Relaxed surfaces of V2O3 (Ia-3)

Miller indices refer to the conventional cell with roughly a = 9.4 Å. A slab's termination, or an adsorbate's site, needn't be the most stable one. Unless it was free, the lattice is the bulk crystal's, which may come from another functional.

A (111) slab (96 O and 64 V atoms, net moment 128 μB), relaxed in r2SCAN:
160
Lattice="13.2296 0 0 6.6148 11.4572 0 0 0 24.5455" pbc="T T F"
O 5.065 2.868 7.279
O 8.213 2.953 7.279
O 6.566 5.637 7.279
O 6.855 0.039 7.637
O 3.221 5.501 7.637
O 9.768 5.917 7.637
O 9.69 0.007 7.749
O 1.775 3.062 7.749
O 13.345 5.803 7.698
O 8.379 8.389 7.749
O 11.583 8.456 7.698
O 14.761 8.655 7.698
V 6.615 3.819 8.033
V 11.563 6.513 8.087
V 15.037 6.758 8.087
V 13.088 9.644 8.087
V 5.293 1.121 8.155
V 9.612 4.024 8.155
V 4.939 6.312 8.155
V 8.296 1.274 8.262
V 3.57 3.636 8.262
V 13.316 3.857 8.315
V 7.978 6.547 8.262
V 9.912 9.454 8.315
V 16.461 9.603 8.315
O 12.869 1.801 8.509
O 18.465 10.244 8.509
O 8.355 10.869 8.509
V 11.262 0.758 8.551
V 1.64 1.325 8.551
V 6.942 9.374 8.551
O 11.449 4.504 8.813
O 16.835 7.663 8.813
O 11.406 10.748 8.813
O 3.6 1.647 8.961
O 10.003 2.295 8.961
O 6.241 7.516 8.961
O 6.621 2.132 9.17
O 5.151 4.657 9.17
O 8.073 4.668 9.17
O 14.714 6.657 9.959
O 11.637 6.843 9.959
O 13.337 9.415 9.959
O 13.501 3.815 10.24
O 9.783 9.315 10.24
O 16.405 9.785 10.24
O 8.445 0.709 10.274
O 3.006 3.79 10.274
O 8.394 6.959 10.274
O 11.402 0.663 10.468
O 1.488 1.252 10.468
O 6.955 9.543 10.468
V 11.753 4.873 10.732
V 16.362 7.742 10.732
V 11.573 10.299 10.732
V 12.914 1.969 10.775
V 18.297 10.199 10.775
V 8.478 10.746 10.775
V 9.863 1.925 10.942
V 3.351 1.953 10.942
V 6.631 7.579 10.942
V 13.23 7.638 10.925
V 14.898 4.981 11.047
V 10.095 7.522 11.047
V 14.696 10.411 11.047
V 6.858 1.804 11.061
V 4.748 4.616 11.061
V 8.239 5.037 11.061
O 5.128 2.675 11.398
O 8.349 3.103 11.398
O 6.367 5.679 11.398
O 3.619 0.068 11.547
O 11.361 3.1 11.547
O 4.864 8.289 11.547
O 10.108 5.504 11.565
O 16.639 6.002 11.565
O 12.942 11.409 11.565
O 13.144 5.835 11.842
O 14.834 8.465 11.842
O 11.711 8.614 11.842
O 13.316 1.803 12.704
O 8.134 10.481 12.704
O 18.24 10.63 12.704
O 9.82 1.636 12.981
O 3.122 2.134 12.981
O 15.098 4.538 12.999
O 9.611 7.57 12.999
O 6.902 7.687 12.981
O 14.98 10.806 12.999
O 6.862 1.959 13.148
O 4.881 4.535 13.148
O 8.102 4.963 13.148
V 3.135 0.117 13.499
V 4.991 2.601 13.484
V 11.561 2.657 13.499
V 8.482 3.022 13.484
V 6.372 5.834 13.484
V 5.148 8.684 13.499
V 0 0 13.621
V 6.599 0.059 13.603
V 3.367 5.713 13.603
V 9.879 5.685 13.603
V 14.706 2.765 13.814
V 13.545 5.669 13.771
V 11.366 8.35 13.771
V 8.271 8.796 13.814
V 14.777 8.896 13.771
V 16.712 11.353 13.814
O 11.742 6.386 14.078
O 15.057 6.976 14.078
O 12.889 9.552 14.078
O 4.836 0.679 14.271
O 10.224 3.848 14.271
O 12.958 3.823 14.305
O 4.785 6.93 14.271
O 16.669 9.311 14.305
O 10.061 9.781 14.305
O 1.592 0.795 14.587
O 11.745 0.981 14.587
O 6.507 9.681 14.587
O 5.157 2.97 15.376
O 8.079 2.981 15.376
O 6.609 5.506 15.376
O 6.989 0.122 15.584
O 3.226 5.343 15.584
O 9.629 5.991 15.584
O 15.01 3.134 15.733
O 8.439 8.348 15.733
O 16.239 11.432 15.733
O 13.59 5.837 16.036
V 11.589 6.314 15.994
V 15.197 6.88 15.994
O 11.489 8.227 16.036
O 14.609 8.851 16.036
V 12.903 9.721 15.994
V 13.144 3.781 16.231
V 16.613 9.492 16.231
V 9.932 9.641 16.231
V 5.251 1.091 16.284
V 9.659 4.002 16.284
V 4.934 6.364 16.284
V 8.291 1.326 16.391
V 3.618 3.614 16.391
V 7.936 6.517 16.391
V 11.422 0.88 16.458
V 1.666 1.125 16.458
V 6.615 3.819 16.512
V 6.756 9.452 16.458
O 13.115 1.835 16.848
O 11.454 4.576 16.796
O 16.769 7.631 16.796
O 18.313 10.44 16.848
O 8.261 10.639 16.848
O 11.466 10.707 16.796
O 3.462 1.721 16.908
O 10.008 2.137 16.908
O 6.374 7.599 16.908
O 6.664 2.002 17.267
O 5.016 4.685 17.267
O 8.164 4.77 17.267

A (110) slab (48 O and 32 V atoms, net moment 64 μB), relaxed in r2SCAN with the first 34 atoms held:
80
Lattice="8.1015 0 0 -2.7005 7.6381 0 0 0 26.64" pbc="T T F"
O 5.848 3.067 10.725
V 2.864 1.187 10.788
V 5.565 5.006 10.788
O 1.758 2.845 10.948
O 3.643 4.626 10.851
O -0.447 4.929 10.932
V 2.864 6.567 10.989
O 1.993 0.063 12.138
V 5.565 1.794 12.241
O -0.447 1.956 12.235
O 1.758 5.6 12.345
V 0 0 12.442
V 2.7 3.819 12.442
O 3.643 2.038 12.539
O 5.848 5.682 12.648
V -0.164 5.844 12.643
O 3.408 7.575 12.745
V 2.537 1.071 13.895
O 3.643 4.793 13.936
O 5.848 2.709 13.952
O 1.758 3.012 14.033
V -0.164 2.633 14.096
V 2.537 6.452 14.096
O 0.605 0.687 14.239
O -0.447 4.572 14.158
V 5.565 4.658 14.296
O 0.605 6.942 14.255
O 6.006 0.009 15.446
O 3.408 1.679 15.543
V 2.864 3.703 15.549
V 5.401 1.91 15.749
V 0 5.729 15.749
O -1.993 6.023 15.652
O 1.993 5.434 15.846
O 1.211 1.33 7.207
O 0.448 6.485 7.38
O 4.483 6.701 7.424
O 6.107 3.207 7.542
V 4.971 4.782 7.529
V -0.193 2.58 7.598
O 3.181 4.472 7.608
O 4.785 0.687 7.717
V 2.522 6.464 7.673
V 2.814 0.711 7.796
O 0.575 3.798 8.779
O 6.098 5.471 8.94
V -2.621 7.464 8.885
V 5.347 1.958 9.019
O 3.352 2.201 9.048
V -0.029 5.711 9.055
O 7.382 1.594 9.171
O 2.027 0.006 9.405
V 2.519 3.925 9.354
O 1.903 5.877 9.469
O 4.802 0.721 10.595
V -0.183 2.988 10.602
O 4.798 6.938 10.621
V 7.911 0.119 15.923
O -0.742 2.17 15.98
O 4.81 3.813 16.097
O 2.081 3.105 17.229
V 2.482 6.748 17.231
O -0.633 4.497 17.308
O 0.412 6.888 17.306
V 2.858 1.178 17.439
O 0.875 0.857 17.494
O 4.926 1.074 17.498
V 5.566 5.002 17.49
O 4.457 6.639 17.566
V 0.099 2.679 17.793
V 0.19 5.484 18.786
O 2.173 5.701 18.778
O 4.696 3.99 18.903
V 5.364 7.586 18.948
V 5.182 2.181 19.012
V 2.645 3.796 18.983
O 6.989 1.572 19.098
O 3.243 1.892 19.2
O -1.491 6.202 19.193
O 0.734 3.701 19.343

A (321) slab (120 O and 80 V atoms, net moment 160 μB), relaxed in r2SCAN with the first 88 atoms held:
200
Lattice="8.1015 0 0 -2.7005 20.2086 0 0 0 28.377" pbc="T T F"
V 0.164 2.121 11.481
O 6.006 5.322 11.589
O -1.993 17.361 11.561
O 0.447 0.167 11.794
O 4.459 0.48 11.771
O -0.605 10.169 11.812
V 5.565 10.684 11.803
O 4.459 15.364 11.829
V 2.537 0.142 11.954
V -0.164 5.588 12.03
V 2.537 15.692 12.03
O 0.447 15.541 12.089
O 0.707 3.855 12.316
O 2.096 8.866 12.28
V 2.537 18.809 12.276
V 2.7 3.609 12.504
V 5.401 13.713 12.504
O 4.694 3.362 12.691
V 0.164 8.617 12.731
O 0.605 18.56 12.727
O 2.254 11.885 12.918
V 5.565 1.629 12.977
V 0.164 11.733 12.977
V 2.864 7.075 13.053
O 0.942 6.737 13.237
O 4.954 7.051 13.214
O 6.343 12.062 13.178
V 5.237 16.742 13.205
O 3.305 17.257 13.195
O 7.497 1.895 13.418
O 4.694 10.065 13.446
V 5.237 5.096 13.526
O 3.147 5.223 13.628
O -1.758 15.123 13.597
O 3.408 19.923 13.634
V 0 0 13.754
V 2.7 10.104 13.754
O 1.993 0.286 13.873
O 7.159 5.086 13.911
O 2.254 14.986 13.879
V 0.164 15.113 13.981
O 0.707 10.144 14.061
O -2.096 18.314 14.089
O 2.096 2.952 14.312
V 0.164 3.467 14.303
O -0.942 8.147 14.329
O 0.447 13.158 14.294
O 4.459 13.471 14.271
V 5.237 8.475 14.531
V 2.537 13.133 14.455
V -0.164 18.579 14.531
O 3.147 8.323 14.589
O 4.796 1.649 14.78
V 5.237 11.592 14.776
O 0.707 16.846 14.816
V 0 6.496 15.004
V 2.7 16.6 15.004
V 2.864 1.4 15.231
O 3.305 11.342 15.227
O 4.694 16.353 15.192
O 4.954 4.668 15.418
V 2.864 4.516 15.477
V 5.565 14.62 15.477
V 2.864 20.067 15.553
O 0.942 4.844 15.678
V -0.164 9.524 15.705
O 6.006 10.04 15.695
O 0.942 19.728 15.737
O 4.954 20.042 15.714
O 7.394 2.848 15.946
O -0.605 14.886 15.919
V 5.237 18.087 16.026
O 0.942 7.905 16.097
O 6.108 12.705 16.134
O 3.147 18.214 16.128
V 5.401 2.887 16.254
V 0 12.991 16.254
O 4.954 7.769 16.38
O 1.993 13.277 16.374
O -0.942 18.077 16.411
V 2.864 7.895 16.481
O 3.408 2.926 16.561
O 0.605 11.096 16.589
O 1.758 0.93 16.83
O 3.147 5.941 16.794
O 7.159 6.254 16.771
O 2.096 15.943 16.813
V 0.164 16.458 16.803
O 7.683 2.92 7.293
O -0.387 17.883 7.604
V -2.287 17.895 7.697
V 5.899 2.542 8.016
O -0.485 6.067 7.971
V 0.303 1.354 8.138
O 2.229 1.171 8.219
O 3.993 5.969 8.201
V 0.506 16.229 8.222
O 2.348 16.361 8.233
O 6.56 0.885 8.425
O 2.016 4.291 8.45
V 5.705 5.896 8.362
V 0.155 4.345 8.634
O -2.158 19.589 8.623
V -0.042 19.559 8.612
O 0.739 14.331 8.671
V 2.715 14.436 8.841
O 1.831 19.401 8.913
O 6.166 4.188 9.046
O -0.381 9.2 8.99
O 4.676 14.674 8.957
V 5.858 9.41 9.117
O 3.251 12.609 9.12
O 4.753 17.411 9.239
O 1.874 7.614 9.3
V 2.834 17.875 9.35
O 4.414 2.313 9.386
V -0.062 7.315 9.415
O 5.91 7.414 9.379
V 2.54 2.741 9.467
O 0.487 2.612 9.633
V 2.644 5.811 9.565
V 5.068 12.854 9.615
O 6.214 11.318 9.663
O -0.626 16.164 9.782
V 5.408 0.676 9.986
V 0.021 10.766 10.041
O 1.922 10.508 10.186
V 5.539 15.797 10.218
O 0.616 5.569 10.251
O -0.43 19.084 10.424
V 2.738 8.802 10.473
V 0.161 14.297 10.519
V 5.564 18.964 10.467
V 5.186 3.731 10.732
O 3.272 4.275 10.68
O 4.706 9.235 10.707
O 2.235 14.263 10.748
O 3.646 19.246 10.708
O -1.744 13.971 10.767
V 2.483 12.208 10.938
O 1.985 17.268 10.93
O 6.338 2.13 11.113
O 3.448 6.935 11.132
O 0.447 12.428 11.101
V 5.403 7.266 11.294
V -0.026 17.312 11.301
O 2.252 1.977 11.367
O -0.659 7.502 11.378
O 4.441 12.282 11.387
V 5.238 5.903 17.018
V 2.576 11.398 16.998
O 5.854 1.121 17.08
V -0.116 1.269 17.076
V -0.097 4.341 17.31
O 3.327 9.638 17.319
O 4.809 14.66 17.312
V 0.016 19.517 17.585
V 5.419 9.332 17.668
V 2.906 14.431 17.653
O 6.078 4.024 17.75
O -0.662 8.948 17.805
O 4.856 17.508 17.847
V 0.267 7.268 17.874
V 2.812 17.548 18.025
O 0.753 2.808 18.054
V 5.644 12.856 18.088
V 2.564 2.297 18.168
O -0.385 12.904 18.2
O 0.907 17.801 18.223
O 3.641 12.512 18.269
V -0.144 10.87 18.371
O 6.08 11.029 18.425
O -0.822 15.921 18.402
O 3.639 0.725 18.52
O 2.158 7.632 18.529
O 0.783 5.495 18.563
O 7.601 0.5 18.749
V 2.707 5.648 18.7
O 4.662 5.851 18.847
V 5.599 0.718 18.899
V 5.317 15.842 18.907
O 1.64 14.003 19.116
O -1.072 19.101 19.079
O 3.159 3.789 19.215
V 2.906 9.233 19.161
O 3.317 15.95 19.203
V 5.157 18.846 19.249
V 5.04 3.94 19.323
O 1.672 10.807 19.313
O 3.17 19.038 19.261
O 4.639 9.057 19.39
V -0.325 14.367 19.462
O 5.879 14.1 19.607
V -0.416 17.352 19.696
O 5.505 2.172 19.847
V 2.566 12.454 19.877
O -2.29 17.185 20.186
V 2.254 15.149 20.554
O 0.49 15.825 20.61
O 2.761 13.596 21.329

A (312) slab (120 O and 80 V atoms, net moment 160 μB), relaxed in r2SCAN with the first 79 atoms held:
200
Lattice="8.1015 0 0 2.7005 20.2086 0 0 0 27.8937" pbc="T T F"
O 2.254 7.466 11.494
V 8.265 7.622 11.541
O 3.305 17.575 11.598
O 8.809 9.542 11.673
O 2.254 4.23 11.752
V 8.265 4.111 11.863
O 6.343 4.491 11.928
V 2.7 9.383 11.939
O 7.159 14.274 11.95
O 6.108 19.177 11.934
V 8.101 19.487 11.939
O 10.095 19.797 11.944
V 5.237 14.654 12.015
O 3.147 14.535 12.126
O 4.694 9.223 12.205
O 2.096 1.191 12.28
V 5.237 11.143 12.336
O 4.459 6.205 12.42
O 3.147 11.299 12.384
O 6.006 16.539 12.516
O 8.548 5.923 12.557
V 2.537 5.96 12.716
O 7.159 11.277 12.697
V 7.938 16.064 12.716
V 0.164 1.126 12.792
O 4.694 2.736 12.918
O 8.706 17.852 12.954
V 5.565 7.72 13.113
V 2.7 2.887 13.189
V 8.101 12.991 13.189
V 2.537 18.262 13.265
O 7.497 8.131 13.424
O 0.707 3.038 13.46
V 5.237 4.647 13.586
V 8.265 9.919 13.662
O 9.043 14.706 13.681
V 5.565 20.023 13.662
O 7.655 20.059 13.821
O 2.096 9.444 13.862
O 4.954 14.684 13.994
V 2.864 14.839 14.042
O 3.643 19.777 13.959
O 3.305 4.583 14.098
O 3.408 16.759 14.173
O 4.954 11.448 14.252
O 6.108 6.186 14.434
V 8.101 6.496 14.439
O 1.993 6.806 14.444
V 2.864 11.329 14.363
O 9.043 11.708 14.428
V 5.401 16.6 14.439
O 7.159 1.283 14.45
V 5.237 1.662 14.515
O 3.147 1.543 14.626
O 7.394 16.441 14.705
O 4.796 8.408 14.78
V 7.938 18.36 14.837
O 7.159 13.423 14.92
O 5.848 18.516 14.884
O 6.006 3.547 15.016
O 3.147 13.14 15.057
V 7.938 3.073 15.216
V 5.237 13.177 15.216
O 9.86 18.494 15.198
V 2.864 8.344 15.292
O 7.394 9.954 15.418
O 8.706 4.86 15.454
V 8.265 14.937 15.613
V 0 0 15.689
V 5.401 10.104 15.689
V 2.537 5.271 15.765
O 2.096 15.348 15.925
O 3.408 10.255 15.96
V 7.938 11.865 16.087
O 0.942 1.715 16.181
V 5.565 7.032 16.163
V 2.864 17.136 16.163
O 7.655 7.068 16.321
O 4.796 16.661 16.363
O 7.791 6.893 7.317
O 5.43 16.9 7.529
V 5.976 7.046 7.99
O 2.129 8.587 7.996
O 7 19.765 8.054
V 8.3 8.611 8.188
V 5.398 3.851 8.412
V 5.734 18.508 8.374
O 6.334 8.773 8.517
O 5.239 13.988 8.504
V 8.438 5.649 8.687
O 2.248 5.507 8.842
V 5.793 15.634 8.763
O 6.22 2.275 8.869
O 6.436 5.406 8.916
V 2.456 10.327 8.872
O 7.632 15.359 8.88
O 7.571 0.178 9.023
O 8.705 10.385 9.044
V 5.651 0.325 9.071
O 3.482 11.789 9.293
O 10.355 17.196 9.268
O 4.51 7.012 9.374
V 5.385 12.417 9.436
V 8.135 2.006 9.519
V 2.631 7.393 9.469
V 8.451 17.013 9.505
O 2.031 2.054 9.558
O 8.649 7.347 9.649
O 7.273 12.67 9.679
O 6.493 17.421 9.745
O 2.075 14.159 9.807
O 4.568 19.164 9.8
V 2.459 3.907 9.893
O 8.503 4.054 9.877
O 4.449 4.031 10.086
O 3.387 9.234 10.066
O 8.579 18.839 10.144
V 5.333 8.853 10.203
V 2.531 18.896 10.154
V 8.332 14.088 10.254
O 5.984 10.655 10.441
O 4.715 15.733 10.375
V 2.761 0.549 10.583
V 2.738 15.806 10.625
O 4.744 0.914 10.719
V 5.407 5.778 10.687
V 7.917 11.085 10.699
V 2.869 12.799 10.979
O 8.902 15.962 11.071
V 5.537 2.689 11.154
O 6.348 7.475 11.19
V 5.205 17.642 11.177
O 7.452 2.238 11.346
O 4.869 12.839 11.273
O 9.075 12.553 11.467
O 4.946 1.663 16.494
V 2.897 1.86 16.539
O 3.623 6.791 16.499
O 6.002 11.778 16.622
O 3.432 3.77 16.666
O 7.599 18.681 16.719
V 5.544 18.553 16.815
O 8.783 13.431 16.937
O 3.625 18.918 16.916
V 5.445 3.522 16.972
O 1.789 8.507 16.972
V 7.985 8.872 16.96
V 2.696 13.711 16.963
O 4.675 14.006 16.957
O 5.832 8.782 17.121
O 5.893 5.472 17.202
O 7.425 3.409 17.33
V 7.945 5.322 17.343
O 7.463 15.684 17.273
O 7.057 0.451 17.356
O 3.106 0.151 17.521
O 8.786 10.768 17.529
O 1.744 5.453 17.7
V 2.585 10.287 17.694
O 10.05 17.22 17.814
V 5.207 0.228 17.89
V 5.503 15.546 17.881
V 0.29 1.882 17.996
O 3.391 12.048 18.209
V 8.088 17.357 18.238
V 2.626 7.141 18.284
V 5.375 12.48 18.278
O 6.072 17.551 18.436
O 2.208 2.473 18.542
V 3.06 4.18 18.573
V 10.541 19.146 18.576
V 8.23 14.388 18.695
O 4.921 3.812 18.792
O 3.602 8.97 18.846
O 2.307 14.346 18.804
O 7.678 8.933 18.912
O 6.323 13.974 18.852
V 5.608 9.063 18.977
O 8.695 19.003 18.99
V 5.464 5.678 19.134
O 0.737 0.477 19.205
O 4.609 1.042 19.241
O 7.527 5.592 19.248
O 6.048 10.915 19.316
V 8.011 10.964 19.332
V 2.674 0.56 19.399
O 3.616 5.879 19.379
O 4.44 15.922 19.447
V 2.505 16.209 19.381
O 8.635 16.043 19.587
V 2.264 12.571 19.717
O 8.506 12.787 19.73
V 7.786 7.256 19.859
V 4.942 17.805 19.93
O 5.866 7.499 20.03
O 3.101 17.99 19.986
O 1.777 10.642 20.107
O 1.533 7.518 20.165
V 2.511 9.01 20.398
O 5.519 19.397 20.566

A (312) slab (120 O and 80 V atoms, net moment 160 μB), relaxed in r2SCAN with the first 92 atoms held:
200
Lattice="8.1015 0 0 2.7005 20.2086 0 0 0 28.4611" pbc="T T F"
O 2.254 7.466 11.494
V 8.265 7.622 11.541
O 3.305 17.575 11.598
O 8.809 9.542 11.673
O 2.254 4.23 11.752
V 8.265 4.111 11.863
O 6.343 4.491 11.928
V 2.7 9.383 11.939
O 7.159 14.274 11.95
O 6.108 19.177 11.934
V 8.101 19.487 11.939
O 10.095 19.797 11.944
V 5.237 14.654 12.015
O 3.147 14.535 12.126
O 4.694 9.223 12.205
O 2.096 1.191 12.28
V 5.237 11.143 12.336
O 4.459 6.205 12.42
O 3.147 11.299 12.384
O 6.006 16.539 12.516
O 8.548 5.923 12.557
V 2.537 5.96 12.716
O 7.159 11.277 12.697
V 7.938 16.064 12.716
V 0.164 1.126 12.792
O 4.694 2.736 12.918
O 8.706 17.852 12.954
V 5.565 7.72 13.113
V 2.7 2.887 13.189
V 8.101 12.991 13.189
V 2.537 18.262 13.265
O 7.497 8.131 13.424
O 0.707 3.038 13.46
V 5.237 4.647 13.586
V 8.265 9.919 13.662
O 9.043 14.706 13.681
V 5.565 20.023 13.662
O 7.655 20.059 13.821
O 2.096 9.444 13.862
O 4.954 14.684 13.994
V 2.864 14.839 14.042
O 3.643 19.777 13.959
O 3.305 4.583 14.098
O 3.408 16.759 14.173
O 4.954 11.448 14.252
O 6.108 6.186 14.434
V 8.101 6.496 14.439
O 1.993 6.806 14.444
V 2.864 11.329 14.363
O 9.043 11.708 14.428
V 5.401 16.6 14.439
O 7.159 1.283 14.45
V 5.237 1.662 14.515
O 3.147 1.543 14.626
O 7.394 16.441 14.705
O 4.796 8.408 14.78
V 7.938 18.36 14.837
O 7.159 13.423 14.92
O 5.848 18.516 14.884
O 6.006 3.547 15.016
O 3.147 13.14 15.057
V 7.938 3.073 15.216
V 5.237 13.177 15.216
O 9.86 18.494 15.198
V 2.864 8.344 15.292
O 7.394 9.954 15.418
O 8.706 4.86 15.454
V 8.265 14.937 15.613
V 0 0 15.689
V 5.401 10.104 15.689
V 2.537 5.271 15.765
O 2.096 15.348 15.925
O 3.408 10.255 15.96
V 7.938 11.865 16.087
O 0.942 1.715 16.181
V 5.565 7.032 16.163
V 2.864 17.136 16.163
O 7.655 7.068 16.321
O 4.796 16.661 16.363
O 4.954 1.693 16.494
V 2.864 1.848 16.542
O 3.643 6.786 16.459
O 6.006 11.801 16.598
O 3.408 3.768 16.673
O 7.655 18.665 16.752
V 5.401 3.609 16.939
O 8.809 13.403 16.934
V 2.7 13.713 16.939
O 4.694 14.023 16.944
V 5.565 18.546 16.863
O 3.643 18.926 16.928
O 1.758 8.5 16.95
O 7.793 6.911 7.314
V 5.978 7.054 7.986
O 2.129 8.598 7.994
V 8.305 8.63 8.19
O 5.252 13.877 8.306
V 5.415 3.878 8.403
O 6.341 8.782 8.519
V 8.446 5.668 8.678
O 6.312 2.345 8.838
O 2.255 5.52 8.834
O 6.451 5.428 8.929
V 2.469 10.341 8.873
O 7.728 15.266 8.871
V 5.866 15.439 8.948
O 8.711 10.399 9.046
O 7.665 0.232 9.119
V 5.807 0.418 9.16
O 3.502 11.808 9.319
O 10.243 17.247 9.277
O 4.513 7.021 9.363
V 5.385 12.448 9.429
O 2.062 2.083 9.549
V 8.192 2.054 9.545
V 2.635 7.404 9.466
V 8.3 17.018 9.496
O 6.353 17.287 9.506
O 8.652 7.36 9.647
O 7.272 12.672 9.7
O 2.106 14.168 9.822
V 2.478 3.931 9.892
O 8.521 4.078 9.885
O 4.462 4.044 10.075
O 3.389 9.238 10.067
O 8.47 18.878 10.107
O 4.439 19.257 10.052
V 5.337 8.861 10.201
V 2.546 18.859 10.175
V 8.373 14.071 10.261
O 5.985 10.657 10.442
O 4.66 15.684 10.426
V 2.721 0.528 10.606
V 2.695 15.832 10.626
O 4.698 0.959 10.675
V 5.412 5.789 10.687
V 7.914 11.079 10.701
V 2.879 12.795 11.003
V 5.251 17.674 11.03
O 8.878 15.987 11.056
V 5.534 2.706 11.161
O 6.347 7.484 11.189
O 7.446 2.24 11.345
O 4.885 12.828 11.288
O 9.084 12.539 11.474
V 7.977 8.877 16.965
O 5.809 8.775 17.115
O 5.899 5.5 17.228
O 7.429 3.389 17.257
V 7.944 5.303 17.336
O 7.515 15.661 17.284
O 7.103 0.454 17.437
O 3.139 0.142 17.539
O 8.777 10.767 17.516
O 1.742 5.47 17.697
V 2.567 10.307 17.704
V 5.603 15.569 17.701
O 10.06 17.232 17.831
V 5.24 0.242 17.912
V 0.268 1.866 18.067
O 3.36 12.08 18.158
V 2.634 7.159 18.262
V 5.347 12.452 18.294
V 8.1 17.399 18.275
O 2.136 2.462 18.546
O 6.079 17.474 18.488
V 3.042 4.192 18.592
V 10.603 19.13 18.643
V 8.284 14.329 18.716
O 2.233 14.367 18.734
O 4.902 3.812 18.79
O 3.62 8.97 18.81
O 7.677 8.954 18.91
V 5.622 9.087 18.97
O 8.737 19.008 19.044
O 6.25 14.049 19.069
O 4.329 15.778 19.144
O 4.622 1.067 19.242
O 7.535 5.599 19.246
V 5.46 5.658 19.168
O 0.749 0.45 19.303
O 6.057 10.939 19.31
V 8.058 11.008 19.349
V 2.68 0.589 19.402
O 3.619 5.899 19.37
V 2.391 16.195 19.396
O 8.581 16.039 19.608
V 7.789 7.267 19.845
V 2.463 12.668 19.805
O 8.639 12.824 19.835
O 5.872 7.51 20.013
O 1.889 10.697 20.011
O 3.196 17.855 20.017
O 1.54 7.55 20.121
V 5.035 17.574 20.108
O 5.563 19.254 20.326
V 2.535 9.033 20.362
V 5.099 14.698 20.508
O 3.815 13.455 20.812
O 5.425 16.302 21.343
